Relaxed structures from a DFT study of the reaction HfCl4 → HfCl3* + Cl* (dissociative adsorption) on bare α-quartz SiO2(0001), closed by siloxane bridges

They can include metastable forms and reference structures, such as a clean host or a free molecule. Learned potentials proposed many of the starting structures, and made any amorphous part.

A slab (H14O77Si35), relaxed in r2SCAN+rVV10 with the first 56 atoms held:
126
Lattice="12.8783 0 0 -6.4392 11.153 0 0 0 27.5" pbc="T T F"
O 4.898 0.035 6
H 0.004 0.703 6.009
O 0.299 1.628 6
H 8.283 2.296 6.009
O 8.578 3.221 6
H 3.683 3.89 6.009
O 3.978 4.815 6
H -0.916 5.483 6.009
O -0.621 6.408 6
H 7.363 7.076 6.009
O 7.658 8.001 6
H 2.764 8.669 6.009
O 3.058 9.595 6
H -1.836 10.263 6.009
H 6.634 0.006 6.192
H 2.035 1.599 6.192
H 10.314 3.192 6.192
H 5.714 4.786 6.192
H 1.115 6.379 6.192
H -3.484 7.972 6.192
H 4.794 9.565 6.192
O 7.541 0.274 6.441
O 2.942 1.867 6.441
O -1.658 3.46 6.441
O 6.621 5.053 6.441
O 2.022 6.647 6.441
O -2.578 8.24 6.441
O 5.701 9.833 6.441
Si 4.106 0.968 7.098
Si -0.493 2.562 7.098
Si 7.786 4.155 7.098
Si 3.187 5.748 7.098
Si -1.413 7.341 7.098
Si 6.866 8.935 7.098
Si 2.267 10.528 7.098
O 9.677 0.513 7.697
O 5.077 2.107 7.697
O 0.478 3.7 7.697
O 8.757 5.293 7.697
O 4.157 6.887 7.697
O -0.442 8.48 7.697
O -5.042 10.073 7.697
O -0.869 1.538 8.291
O 7.41 3.131 8.291
O 2.81 4.724 8.291
O -1.789 6.317 8.291
O 6.49 7.911 8.291
O 1.891 9.504 8.291
O -2.709 11.097 8.291
Si 10.744 0.739 8.89
Si 6.144 2.333 8.89
Si 1.545 3.926 8.89
Si -3.054 5.519 8.89
Si 5.225 7.113 8.89
Si 0.625 8.706 8.89
Si -3.974 10.299 8.89
O 6.544 0.88 9.456
O 1.944 2.473 9.456
O 10.224 4.067 9.456
O 5.624 5.66 9.456
O 1.025 7.253 9.456
O -3.574 8.846 9.456
O 4.704 10.44 9.456
O 10.153 1.574 10.134
O 5.554 3.167 10.134
O 0.955 4.761 10.134
O -3.645 6.354 10.134
O 4.634 7.947 10.134
O 0.035 9.54 10.133
O -4.564 11.134 10.134
Si 1.862 1.481 10.718
Si 10.141 3.075 10.718
Si 5.541 4.668 10.718
Si 0.942 6.261 10.718
Si -3.658 7.854 10.718
Si 4.621 9.448 10.718
Si 0.022 11.041 10.718
O 7.704 0.243 11.688
O 0.549 1.586 11.667
O 3.105 1.837 11.688
O 8.828 3.18 11.667
O -1.494 3.43 11.688
O 4.229 4.773 11.667
O 6.785 5.023 11.688
O -0.37 6.367 11.667
O 2.185 6.617 11.688
O 7.908 7.96 11.667
O -2.414 8.21 11.688
O 3.309 9.553 11.667
O 5.865 9.803 11.688
O -1.291 11.147 11.667
Si 7.831 0.319 13.303
Si 0.507 1.434 13.292
Si 3.231 1.912 13.303
Si 8.786 3.027 13.292
Si -1.368 3.505 13.303
Si 4.186 4.62 13.292
Si 6.911 5.099 13.303
Si -0.413 6.214 13.292
Si 2.312 6.692 13.303
Si 7.866 7.807 13.292
Si -2.288 8.285 13.303
Si 3.266 9.4 13.292
Si 5.991 9.879 13.303
Si -1.333 10.994 13.292
O 8.862 1.476 13.706
O 4.263 3.069 13.707
O -0.337 4.662 13.707
O 7.942 6.255 13.706
O 3.343 7.849 13.707
O -1.256 9.442 13.706
O -5.856 11.035 13.707
O 3.759 0.496 13.853
O 6.377 0.599 13.933
O -0.84 2.089 13.854
O 1.777 2.192 13.933
O 7.439 3.682 13.854
O 10.056 3.785 13.933
O 2.84 5.276 13.854
O 5.457 5.378 13.933
O -1.76 6.869 13.854
O 0.858 6.972 13.933
O 6.519 8.462 13.854
O -3.742 8.565 13.933
O 1.92 10.056 13.854
O 4.537 10.158 13.933

A slab (Cl4H14HfO77Si35), relaxed in r2SCAN+rVV10 with the first 56 atoms held:
131
Lattice="12.8783 0 0 -6.4392 11.153 0 0 0 27.5" pbc="T T F"
O 4.898 0.035 6
H 0.004 0.703 6.009
O 0.299 1.628 6
H 8.283 2.296 6.009
O 8.578 3.221 6
H 3.683 3.89 6.009
O 3.978 4.815 6
H -0.916 5.483 6.009
O -0.621 6.408 6
H 7.363 7.076 6.009
O 7.658 8.001 6
H 2.764 8.669 6.009
O 3.058 9.595 6
H -1.836 10.263 6.009
H 6.634 0.006 6.192
H 2.035 1.599 6.192
H 10.314 3.192 6.192
H 5.714 4.786 6.192
H 1.115 6.379 6.192
H -3.484 7.972 6.192
H 4.794 9.565 6.192
O 7.541 0.274 6.441
O 2.942 1.867 6.441
O -1.658 3.46 6.441
O 6.621 5.053 6.441
O 2.022 6.647 6.441
O -2.578 8.24 6.441
O 5.701 9.833 6.441
Si 4.106 0.968 7.098
Si -0.493 2.562 7.098
Si 7.786 4.155 7.098
Si 3.187 5.748 7.098
Si -1.413 7.341 7.098
Si 6.866 8.935 7.098
Si 2.267 10.528 7.098
O 9.677 0.513 7.697
O 5.077 2.107 7.697
O 0.478 3.7 7.697
O 8.757 5.293 7.697
O 4.157 6.887 7.697
O -0.442 8.48 7.697
O -5.042 10.073 7.697
O -0.869 1.538 8.291
O 7.41 3.131 8.291
O 2.81 4.724 8.291
O -1.789 6.317 8.291
O 6.49 7.911 8.291
O 1.891 9.504 8.291
O -2.709 11.097 8.291
Si 10.744 0.739 8.89
Si 6.144 2.333 8.89
Si 1.545 3.926 8.89
Si -3.054 5.519 8.89
Si 5.225 7.113 8.89
Si 0.625 8.706 8.89
Si -3.974 10.299 8.89
O 6.543 0.881 9.458
O 1.944 2.474 9.457
O 10.224 4.067 9.457
O 5.627 5.661 9.458
O 1.021 7.252 9.455
O -3.57 8.848 9.455
O 4.709 10.44 9.453
O 10.155 1.574 10.134
O 5.554 3.17 10.134
O 0.948 4.759 10.131
O -3.644 6.355 10.133
O 4.634 7.948 10.133
O 0.036 9.541 10.134
O -4.569 11.133 10.132
Si 1.859 1.479 10.717
Si 10.143 3.074 10.719
Si 5.543 4.669 10.72
Si 0.936 6.258 10.715
Si -3.654 7.856 10.717
Si 4.624 9.45 10.715
Si 0.023 11.041 10.719
O 7.705 0.245 11.689
O 0.549 1.585 11.669
O 3.105 1.829 11.686
O 8.831 3.178 11.668
O -1.493 3.429 11.69
O 4.235 4.783 11.674
O 6.782 5.024 11.695
O -0.373 6.365 11.668
O 2.183 6.607 11.681
O 7.911 7.965 11.664
O -2.411 8.209 11.69
O 3.31 9.563 11.661
O 5.866 9.803 11.688
O -1.289 11.144 11.67
Si 7.833 0.316 13.304
Si 0.509 1.433 13.295
Si 3.234 1.907 13.3
Si 8.79 3.022 13.292
Si -1.366 3.505 13.306
Si 4.19 4.617 13.297
Si 6.917 5.094 13.309
Si -0.411 6.213 13.294
Si 2.313 6.689 13.295
Si 7.869 7.807 13.288
Si -2.285 8.284 13.305
Si 3.268 9.4 13.285
Si 5.992 9.877 13.303
Si -1.33 10.991 13.296
O 8.867 1.471 13.707
O 4.273 3.062 13.69
O -0.334 4.661 13.709
O 7.948 6.255 13.697
O 3.349 7.845 13.682
O -1.254 9.44 13.71
O -5.855 11.034 13.71
O 7.439 3.673 13.849
O 6.521 8.459 13.849
O 3.762 0.493 13.856
O 6.38 0.596 13.937
O -0.836 2.089 13.857
O 1.782 2.191 13.933
O 10.058 3.783 13.935
O 2.844 5.276 13.854
O -1.757 6.868 13.857
O 0.863 6.971 13.93
O -3.74 8.564 13.933
O 1.921 10.051 13.851
O 4.538 10.155 13.932
O 5.463 5.369 13.957
Cl 4.671 7.757 16.683
Cl 3.903 4.05 16.9
Cl 7.52 5.25 16.884
Hf 5.356 5.728 17.519
Cl 5.323 5.868 19.812

A slab (Cl4H14HfO77Si35), relaxed in r2SCAN+rVV10 with the first 56 atoms held:
131
Lattice="12.8783 0 0 -6.4392 11.153 0 0 0 27.5" pbc="T T F"
O 4.898 0.035 6
H 0.004 0.703 6.009
O 0.299 1.628 6
H 8.283 2.296 6.009
O 8.578 3.221 6
H 3.683 3.89 6.009
O 3.978 4.815 6
H -0.916 5.483 6.009
O -0.621 6.408 6
H 7.363 7.076 6.009
O 7.658 8.001 6
H 2.764 8.669 6.009
O 3.058 9.595 6
H -1.836 10.263 6.009
H 6.634 0.006 6.192
H 2.035 1.599 6.192
H 10.314 3.192 6.192
H 5.714 4.786 6.192
H 1.115 6.379 6.192
H -3.484 7.972 6.192
H 4.794 9.565 6.192
O 7.541 0.274 6.441
O 2.942 1.867 6.441
O -1.658 3.46 6.441
O 6.621 5.053 6.441
O 2.022 6.647 6.441
O -2.578 8.24 6.441
O 5.701 9.833 6.441
Si 4.106 0.968 7.098
Si -0.493 2.562 7.098
Si 7.786 4.155 7.098
Si 3.187 5.748 7.098
Si -1.413 7.341 7.098
Si 6.866 8.935 7.098
Si 2.267 10.528 7.098
O 9.677 0.513 7.697
O 5.077 2.107 7.697
O 0.478 3.7 7.697
O 8.757 5.293 7.697
O 4.157 6.887 7.697
O -0.442 8.48 7.697
O -5.042 10.073 7.697
O -0.869 1.538 8.291
O 7.41 3.131 8.291
O 2.81 4.724 8.291
O -1.789 6.317 8.291
O 6.49 7.911 8.291
O 1.891 9.504 8.291
O -2.709 11.097 8.291
Si 10.744 0.739 8.89
Si 6.144 2.333 8.89
Si 1.545 3.926 8.89
Si -3.054 5.519 8.89
Si 5.225 7.113 8.89
Si 0.625 8.706 8.89
Si -3.974 10.299 8.89
O 6.546 0.881 9.456
O 1.95 2.475 9.455
O 10.224 4.068 9.459
O 5.624 5.661 9.457
O 1.022 7.252 9.456
O -3.572 8.848 9.457
O 4.714 10.442 9.457
O 10.155 1.575 10.134
O 5.548 3.166 10.131
O 0.948 4.758 10.131
O -3.648 6.356 10.132
O 4.629 7.948 10.131
O 0.038 9.542 10.134
O -4.563 11.135 10.134
Si 1.866 1.483 10.717
Si 10.144 3.074 10.72
Si 5.54 4.666 10.716
Si 0.938 6.258 10.716
Si -3.657 7.856 10.718
Si 4.623 9.447 10.716
Si 0.024 11.042 10.719
O 7.705 0.248 11.69
O 0.552 1.593 11.664
O 3.109 1.837 11.689
O 8.834 3.178 11.673
O -1.491 3.43 11.691
O 4.232 4.774 11.67
O 6.789 5.012 11.681
O -0.371 6.364 11.67
O 2.185 6.605 11.683
O 7.909 7.97 11.668
O -2.411 8.204 11.688
O 3.309 9.569 11.659
O 5.867 9.783 11.693
O -1.289 11.148 11.668
Si 7.833 0.319 13.305
Si 0.512 1.434 13.288
Si 3.236 1.914 13.305
Si 8.792 3.025 13.297
Si -1.363 3.504 13.306
Si 4.194 4.623 13.296
Si 6.92 5.095 13.295
Si -0.408 6.213 13.296
Si 2.316 6.69 13.297
Si 7.875 7.808 13.292
Si -2.281 8.285 13.303
Si 3.268 9.404 13.283
Si 5.996 9.875 13.307
Si -1.33 10.995 13.293
O 8.866 1.473 13.712
O 4.267 3.07 13.709
O -0.332 4.661 13.71
O 7.957 6.251 13.682
O 3.35 7.85 13.679
O -1.25 9.442 13.704
O -5.846 11.032 13.688
O 3.763 0.497 13.855
O 6.38 0.599 13.936
O -0.835 2.085 13.853
O 1.781 2.192 13.933
O 7.445 3.682 13.856
O 10.063 3.783 13.938
O 2.849 5.28 13.858
O 5.469 5.381 13.929
O -1.754 6.87 13.859
O 0.865 6.972 13.931
O 6.53 8.461 13.874
O -3.735 8.569 13.931
O 1.923 10.054 13.852
O 4.54 10.155 13.931
Cl 4.317 7.145 16.752
Cl 8.094 7.05 16.894
Cl 6.287 10.383 16.941
Hf 6.202 8.17 17.581
Cl 6.115 8.092 19.877

A slab (Cl4H14HfO77Si35), relaxed in r2SCAN+rVV10 with the first 56 atoms held:
131
Lattice="12.8783 0 0 -6.4392 11.153 0 0 0 27.5" pbc="T T F"
O 4.898 0.035 6
H 0.004 0.703 6.009
O 0.299 1.628 6
H 8.283 2.296 6.009
O 8.578 3.221 6
H 3.683 3.89 6.009
O 3.978 4.815 6
H -0.916 5.483 6.009
O -0.621 6.408 6
H 7.363 7.076 6.009
O 7.658 8.001 6
H 2.764 8.669 6.009
O 3.058 9.595 6
H -1.836 10.263 6.009
H 6.634 0.006 6.192
H 2.035 1.599 6.192
H 10.314 3.192 6.192
H 5.714 4.786 6.192
H 1.115 6.379 6.192
H -3.484 7.972 6.192
H 4.794 9.565 6.192
O 7.541 0.274 6.441
O 2.942 1.867 6.441
O -1.658 3.46 6.441
O 6.621 5.053 6.441
O 2.022 6.647 6.441
O -2.578 8.24 6.441
O 5.701 9.833 6.441
Si 4.106 0.968 7.098
Si -0.493 2.562 7.098
Si 7.786 4.155 7.098
Si 3.187 5.748 7.098
Si -1.413 7.341 7.098
Si 6.866 8.935 7.098
Si 2.267 10.528 7.098
O 9.677 0.513 7.697
O 5.077 2.107 7.697
O 0.478 3.7 7.697
O 8.757 5.293 7.697
O 4.157 6.887 7.697
O -0.442 8.48 7.697
O -5.042 10.073 7.697
O -0.869 1.538 8.291
O 7.41 3.131 8.291
O 2.81 4.724 8.291
O -1.789 6.317 8.291
O 6.49 7.911 8.291
O 1.891 9.504 8.291
O -2.709 11.097 8.291
Si 10.744 0.739 8.89
Si 6.144 2.333 8.89
Si 1.545 3.926 8.89
Si -3.054 5.519 8.89
Si 5.225 7.113 8.89
Si 0.625 8.706 8.89
Si -3.974 10.299 8.89
O 6.546 0.882 9.46
O 1.943 2.473 9.456
O 10.222 4.068 9.461
O 5.63 5.661 9.455
O 1.022 7.253 9.458
O -3.564 8.849 9.455
O 4.709 10.44 9.453
O 10.155 1.574 10.134
O 5.545 3.168 10.129
O 0.95 4.759 10.131
O -3.646 6.357 10.132
O 4.634 7.948 10.133
O 0.038 9.543 10.134
O -4.572 11.131 10.131
Si 1.858 1.478 10.715
Si 10.143 3.074 10.722
Si 5.541 4.667 10.714
Si 0.939 6.259 10.718
Si -3.652 7.857 10.716
Si 4.624 9.45 10.716
Si 0.025 11.042 10.722
O 7.706 0.247 11.693
O 0.549 1.585 11.668
O 3.106 1.825 11.681
O 8.834 3.176 11.676
O -1.491 3.429 11.692
O 4.233 4.79 11.666
O 6.785 5.006 11.688
O -0.37 6.366 11.672
O 2.185 6.605 11.687
O 7.911 7.976 11.66
O -2.41 8.205 11.691
O 3.31 9.564 11.661
O 5.866 9.803 11.689
O -1.286 11.145 11.673
Si 7.834 0.316 13.309
Si 0.513 1.431 13.293
Si 3.237 1.908 13.295
Si 8.794 3.022 13.302
Si -1.361 3.504 13.307
Si 4.194 4.62 13.288
Si 6.922 5.093 13.299
Si -0.407 6.213 13.297
Si 2.318 6.688 13.301
Si 7.87 7.809 13.284
Si -2.284 8.282 13.307
Si 3.27 9.401 13.285
Si 5.994 9.875 13.304
Si -1.329 10.991 13.298
O 8.867 1.471 13.716
O 4.276 3.065 13.677
O -0.33 4.661 13.71
O 7.959 6.252 13.671
O 3.355 7.846 13.68
O -1.254 9.439 13.711
O -5.852 11.032 13.707
O 3.764 0.496 13.856
O 6.381 0.595 13.941
O -0.832 2.088 13.858
O 1.785 2.192 13.928
O 7.448 3.682 13.864
O 10.065 3.781 13.941
O 2.851 5.274 13.857
O 5.468 5.374 13.944
O -1.753 6.868 13.861
O 0.866 6.969 13.936
O 6.521 8.456 13.851
O -3.74 8.563 13.934
O 1.923 10.05 13.853
O 4.54 10.155 13.933
Cl 3.672 7.001 16.847
Cl 5.021 3.45 16.867
Cl 7.424 6.383 16.881
Hf 5.363 5.616 17.57
Cl 5.345 5.626 19.868

A slab (Cl4H14HfO77Si35), relaxed in r2SCAN+rVV10 with the first 56 atoms held:
131
Lattice="12.8783 0 0 -6.4392 11.153 0 0 0 27.5" pbc="T T F"
O 4.898 0.035 6
H 0.004 0.703 6.009
O 0.299 1.628 6
H 8.283 2.296 6.009
O 8.578 3.222 6
H 3.683 3.89 6.009
O 3.978 4.815 6
H -0.916 5.483 6.009
O -0.621 6.408 6
H 7.363 7.076 6.009
O 7.658 8.001 6
H 2.764 8.669 6.009
O 3.058 9.595 6
H -1.836 10.263 6.009
H 6.634 0.006 6.192
H 2.035 1.599 6.192
H 10.314 3.192 6.192
H 5.714 4.786 6.192
H 1.115 6.379 6.192
H -3.484 7.972 6.192
H 4.794 9.565 6.192
O 7.541 0.274 6.441
O 2.942 1.867 6.441
O -1.658 3.46 6.441
O 6.621 5.054 6.441
O 2.022 6.647 6.441
O -2.578 8.24 6.441
O 5.701 9.833 6.441
Si 4.106 0.968 7.098
Si -0.493 2.562 7.098
Si 7.786 4.155 7.098
Si 3.186 5.748 7.098
Si -1.413 7.342 7.098
Si 6.866 8.935 7.098
Si 2.267 10.528 7.098
O 9.677 0.514 7.697
O 5.077 2.107 7.697
O 0.478 3.7 7.697
O 8.757 5.293 7.697
O 4.157 6.887 7.697
O -0.442 8.48 7.697
O -5.042 10.073 7.697
O -0.869 1.538 8.291
O 7.41 3.131 8.291
O 2.81 4.724 8.291
O -1.789 6.317 8.291
O 6.49 7.911 8.291
O 1.891 9.504 8.291
O -2.709 11.097 8.291
Si 10.744 0.739 8.89
Si 6.144 2.333 8.89
Si 1.545 3.926 8.89
Si -3.054 5.519 8.89
Si 5.224 7.113 8.89
Si 0.625 8.706 8.89
Si -3.974 10.299 8.89
O 6.543 0.881 9.459
O 1.944 2.474 9.457
O 10.225 4.067 9.458
O 5.626 5.662 9.459
O 1.022 7.253 9.456
O -3.569 8.848 9.456
O 4.71 10.44 9.453
O 10.155 1.573 10.135
O 5.553 3.17 10.133
O 0.947 4.759 10.131
O -3.644 6.355 10.133
O 4.634 7.949 10.134
O 0.036 9.542 10.134
O -4.569 11.132 10.132
Si 1.86 1.479 10.717
Si 10.144 3.074 10.719
Si 5.543 4.67 10.72
Si 0.937 6.258 10.716
Si -3.653 7.856 10.717
Si 4.624 9.45 10.716
Si 0.023 11.041 10.72
O 7.705 0.245 11.69
O 0.55 1.586 11.67
O 3.106 1.828 11.685
O 8.832 3.178 11.669
O -1.492 3.428 11.691
O 4.235 4.785 11.675
O 6.783 5.022 11.695
O -0.373 6.365 11.668
O 2.184 6.604 11.683
O 7.911 7.966 11.663
O -2.411 8.207 11.69
O 3.31 9.564 11.661
O 5.866 9.803 11.689
O -1.288 11.145 11.671
Si 7.833 0.316 13.305
Si 0.511 1.433 13.295
Si 3.235 1.907 13.299
Si 8.791 3.021 13.293
Si -1.365 3.504 13.306
Si 4.191 4.617 13.298
Si 6.919 5.094 13.309
Si -0.411 6.213 13.294
Si 2.314 6.688 13.296
Si 7.87 7.808 13.287
Si -2.285 8.284 13.305
Si 3.269 9.401 13.285
Si 5.993 9.877 13.305
Si -1.329 10.991 13.296
O 8.868 1.47 13.708
O 4.274 3.062 13.688
O -0.334 4.661 13.709
O 7.951 6.254 13.693
O 3.35 7.846 13.681
O -1.253 9.44 13.71
O -5.854 11.034 13.709
O 3.762 0.493 13.856
O 6.381 0.596 13.938
O -0.835 2.089 13.858
O 1.783 2.192 13.932
O 7.441 3.673 13.851
O 10.059 3.782 13.936
O 2.847 5.277 13.858
O -1.756 6.868 13.858
O 0.863 6.97 13.931
O 6.522 8.458 13.851
O -3.739 8.564 13.933
O 1.922 10.05 13.852
O 4.538 10.154 13.934
O 5.465 5.369 13.958
Cl 4.627 7.705 16.715
Cl 3.983 3.967 16.903
Cl 7.554 5.299 16.879
Hf 5.378 5.691 17.531
Cl 5.349 5.809 19.826

A slab (Cl4H14HfO77Si35), relaxed in r2SCAN+rVV10 with the first 56 atoms held:
131
Lattice="12.8783 0 0 -6.4392 11.153 0 0 0 27.5" pbc="T T F"
O 4.898 0.035 6
H 0.004 0.703 6.009
O 0.299 1.628 6
H 8.283 2.296 6.009
O 8.578 3.222 6
H 3.683 3.89 6.009
O 3.978 4.815 6
H -0.916 5.483 6.009
O -0.621 6.408 6
H 7.363 7.076 6.009
O 7.658 8.001 6
H 2.764 8.669 6.009
O 3.058 9.595 6
H -1.836 10.263 6.009
H 6.634 0.006 6.192
H 2.035 1.599 6.192
H 10.314 3.192 6.192
H 5.714 4.786 6.192
H 1.115 6.379 6.192
H -3.484 7.972 6.192
H 4.794 9.565 6.192
O 7.541 0.274 6.441
O 2.942 1.867 6.441
O -1.658 3.46 6.441
O 6.621 5.054 6.441
O 2.022 6.647 6.441
O -2.578 8.24 6.441
O 5.701 9.833 6.441
Si 4.106 0.968 7.098
Si -0.493 2.562 7.098
Si 7.786 4.155 7.098
Si 3.186 5.748 7.098
Si -1.413 7.342 7.098
Si 6.866 8.935 7.098
Si 2.267 10.528 7.098
O 9.677 0.514 7.697
O 5.077 2.107 7.697
O 0.478 3.7 7.697
O 8.757 5.293 7.697
O 4.157 6.887 7.697
O -0.442 8.48 7.697
O -5.042 10.073 7.697
O -0.869 1.538 8.291
O 7.41 3.131 8.291
O 2.81 4.724 8.291
O -1.789 6.317 8.291
O 6.49 7.911 8.291
O 1.891 9.504 8.291
O -2.709 11.097 8.291
Si 10.744 0.739 8.89
Si 6.144 2.333 8.89
Si 1.545 3.926 8.89
Si -3.054 5.519 8.89
Si 5.224 7.113 8.89
Si 0.625 8.706 8.89
Si -3.974 10.299 8.89
O 6.599 0.896 9.436
O 10.216 4.069 9.451
O 5.728 5.696 9.47
O 1.042 7.282 9.496
O -3.444 8.926 9.506
O 4.674 10.437 9.469
O 1.937 2.497 9.594
O -4.997 11.097 9.833
O 10.195 1.589 10.147
O 0.89 4.786 10.08
O -3.61 6.401 10.124
O 4.572 7.931 10.107
O 0.053 9.575 10.137
O 5.66 3.23 10.18
Si 1.589 1.302 10.645
Si 10.171 3.092 10.725
Si 0.959 6.251 10.73
Si -3.549 7.893 10.73
Si 4.578 9.42 10.709
Si 0.104 11.078 10.709
Si 5.742 4.752 10.772
O 0.336 1.611 11.635
O 5.246 0.172 11.655
O 7.78 0.268 11.697
O 2.706 0.772 11.716
O 8.854 3.172 11.668
O -1.489 3.529 11.695
O 6.987 5.158 11.738
O -0.319 6.399 11.716
O 2.248 6.485 11.674
O 8.023 8.108 11.656
O -2.29 8.206 11.697
O 3.27 9.534 11.665
O 5.827 9.707 11.689
O 4.57 5.072 11.831
O 3.211 3.099 12.214
Si 2.966 1.722 12.983
Si 3.974 4.227 13.081
Si 5.221 0.008 13.261
Si 7.951 0.368 13.307
Si 0.364 1.41 13.271
Si 8.843 3.083 13.295
Si -1.357 3.587 13.312
Si -0.327 6.267 13.344
Si 2.423 6.584 13.287
Si 8.052 7.93 13.276
Si -2.147 8.401 13.301
Si 3.255 9.348 13.288
Si 5.976 9.806 13.296
Si 7.147 5.271 13.355
O 8.31 6.366 13.591
O -1.149 9.614 13.634
O 8.963 1.531 13.72
O -0.311 4.711 13.75
O 3.397 7.798 13.661
O -5.963 11.027 13.68
O 7.52 3.784 13.845
O 6.497 0.766 13.937
O 4.014 0.877 13.907
O 1.7 2.028 13.925
O -0.92 2.142 13.868
O 10.074 3.898 13.929
O 2.946 5.187 13.867
O 0.997 6.941 13.948
O -1.6 7.033 13.937
O 6.674 8.48 13.864
O -3.595 8.757 13.908
O 1.943 10.078 13.864
O 4.534 10.065 13.95
O 4.849 3.322 14.079
Cl 5.71 5.936 14.625
Hf 5.129 2.171 15.7
Cl -1.437 11.137 16.6
Cl 7.046 2.912 16.761
Cl 3.423 3.14 16.908

A slab (Cl4H14HfO77Si35), relaxed in r2SCAN+rVV10 with the first 56 atoms held:
131
Lattice="12.8783 0 0 -6.4392 11.153 0 0 0 27.5" pbc="T T F"
O 4.898 0.035 6
H 0.004 0.703 6.009
O 0.299 1.628 6
H 8.283 2.296 6.009
O 8.578 3.221 6
H 3.683 3.89 6.009
O 3.978 4.815 6
H -0.916 5.483 6.009
O -0.621 6.408 6
H 7.363 7.076 6.009
O 7.658 8.001 6
H 2.764 8.669 6.009
O 3.058 9.595 6
H -1.836 10.263 6.009
H 6.634 0.006 6.192
H 2.035 1.599 6.192
H 10.314 3.192 6.192
H 5.714 4.786 6.192
H 1.115 6.379 6.192
H -3.484 7.972 6.192
H 4.794 9.565 6.192
O 7.541 0.274 6.441
O 2.942 1.867 6.441
O -1.658 3.46 6.441
O 6.621 5.053 6.441
O 2.022 6.647 6.441
O -2.578 8.24 6.441
O 5.701 9.833 6.441
Si 4.106 0.968 7.098
Si -0.493 2.562 7.098
Si 7.786 4.155 7.098
Si 3.187 5.748 7.098
Si -1.413 7.341 7.098
Si 6.866 8.935 7.098
Si 2.267 10.528 7.098
O 9.677 0.513 7.697
O 5.077 2.107 7.697
O 0.478 3.7 7.697
O 8.757 5.293 7.697
O 4.157 6.887 7.697
O -0.442 8.48 7.697
O -5.042 10.073 7.697
O -0.869 1.538 8.291
O 7.41 3.131 8.291
O 2.81 4.724 8.291
O -1.789 6.317 8.291
O 6.49 7.911 8.291
O 1.891 9.504 8.291
O -2.709 11.097 8.291
Si 10.744 0.739 8.89
Si 6.144 2.333 8.89
Si 1.545 3.926 8.89
Si -3.054 5.519 8.89
Si 5.225 7.113 8.89
Si 0.625 8.706 8.89
Si -3.974 10.299 8.89
O 6.543 0.881 9.458
O 1.944 2.474 9.457
O 10.224 4.067 9.457
O 5.626 5.661 9.458
O 1.022 7.252 9.455
O -3.57 8.848 9.455
O 4.709 10.44 9.453
O 10.155 1.574 10.134
O 5.554 3.17 10.134
O 0.948 4.759 10.131
O -3.644 6.355 10.133
O 4.634 7.948 10.133
O 0.036 9.541 10.134
O -4.569 11.133 10.132
Si 1.86 1.479 10.717
Si 10.143 3.074 10.719
Si 5.543 4.669 10.72
Si 0.936 6.258 10.715
Si -3.654 7.856 10.717
Si 4.624 9.45 10.716
Si 0.023 11.041 10.719
O 7.705 0.245 11.689
O 0.549 1.585 11.669
O 3.106 1.829 11.686
O 8.831 3.178 11.668
O -1.493 3.429 11.69
O 4.235 4.783 11.674
O 6.782 5.024 11.695
O -0.373 6.365 11.668
O 2.183 6.607 11.682
O 7.911 7.965 11.664
O -2.411 8.209 11.689
O 3.31 9.563 11.661
O 5.866 9.803 11.688
O -1.289 11.144 11.67
Si 7.833 0.316 13.304
Si 0.51 1.433 13.295
Si 3.234 1.907 13.3
Si 8.79 3.022 13.292
Si -1.366 3.505 13.306
Si 4.19 4.617 13.297
Si 6.917 5.094 13.309
Si -0.411 6.213 13.294
Si 2.313 6.689 13.295
Si 7.869 7.807 13.288
Si -2.285 8.284 13.305
Si 3.268 9.4 13.285
Si 5.992 9.877 13.304
Si -1.33 10.991 13.296
O 8.867 1.471 13.707
O 4.273 3.062 13.691
O -0.334 4.661 13.709
O 7.948 6.255 13.697
O 3.349 7.845 13.682
O -1.254 9.44 13.71
O -5.855 11.034 13.71
O 7.439 3.673 13.849
O 6.521 8.459 13.849
O 3.762 0.493 13.856
O 6.38 0.596 13.937
O -0.836 2.089 13.857
O 1.782 2.191 13.933
O 10.058 3.783 13.935
O 2.844 5.276 13.854
O -1.757 6.868 13.857
O 0.862 6.971 13.93
O -3.74 8.564 13.933
O 1.921 10.051 13.851
O 4.538 10.155 13.932
O 5.463 5.369 13.957
Cl 4.675 7.76 16.688
Cl 3.903 4.051 16.899
Cl 7.52 5.25 16.883
Hf 5.356 5.728 17.52
Cl 5.323 5.864 19.813
